Relaxed crystal structures

NaSrCu2P2 (P-3m1), relaxed in r2SCAN:
{"group": "P-3m1", "cell": {"a": 3.949, "c": 8.696}, "sites": [["Sr", "1a", 0, 0, 0], ["Na", "1b", 0, 0, 0.5], ["Cu", "2d", "1/3", "2/3", 0.263], ["P", "2d", "2/3", "1/3", 0.2517]]}

NaSrAg2P2 (P-3m1), relaxed in r2SCAN:
{"group": "P-3m1", "cell": {"a": 4.254, "c": 8.454}, "sites": [["Sr", "1a", 0, 0, 0], ["Na", "1b", 0, 0, 0.5], ["Ag", "2d", "1/3", "2/3", 0.2723], ["P", "2d", "2/3", "1/3", 0.247]]}

KSrCu2P2 (P-3m1), relaxed in r2SCAN:
{"group": "P-3m1", "cell": {"a": 3.975, "c": 9.506}, "sites": [["Sr", "1a", 0, 0, 0], ["K", "1b", 0, 0, 0.5], ["Cu", "2d", "1/3", "2/3", 0.2374], ["P", "2d", "2/3", "1/3", 0.2307]]}

LiSrCu2P2 (P-3m1), relaxed in r2SCAN:
{"group": "P-3m1", "cell": {"a": 4.017, "c": 7.066}, "sites": [["Sr", "1a", 0, 0, 0], ["Li", "1b", 0, 0, 0.5], ["Cu", "2d", "1/3", "2/3", 0.3537], ["P", "2d", "2/3", "1/3", 0.2893]]}

NaSrAu2P2 (P-3m1), relaxed in PBEsol:
{"group": "P-3m1", "cell": {"a": 4.16, "c": 8.65}, "sites": [["Sr", "1a", 0, 0, 0], ["Na", "1b", 0, 0, 0.5], ["Au", "2d", "1/3", "2/3", 0.2614], ["P", "2d", "2/3", "1/3", 0.2451]]}

NaSrCu2P2 (Pnnm), relaxed in r2SCAN:
{"group": "Pnnm", "cell": {"a": 6.793, "b": 8.869, "c": 3.946}, "sites": [["Sr", "2a", 0, 0, 0], ["Na", "2c", 0, 0.5, 0], ["Cu", "4g", 0.339, 0.2443, 0], ["P", "4g", 0.6723, 0.2538, 0]]}

NaSrCu2P2 (P-6m2), relaxed in r2SCAN:
{"group": "P-6m2", "cell": {"a": 3.93, "c": 8.871}, "sites": [["Sr", "1a", 0, 0, 0], ["Na", "1b", 0, 0, 0.5], ["Cu", "2h", "1/3", "2/3", 0.2599], ["P", "2i", "2/3", "1/3", 0.25]]}
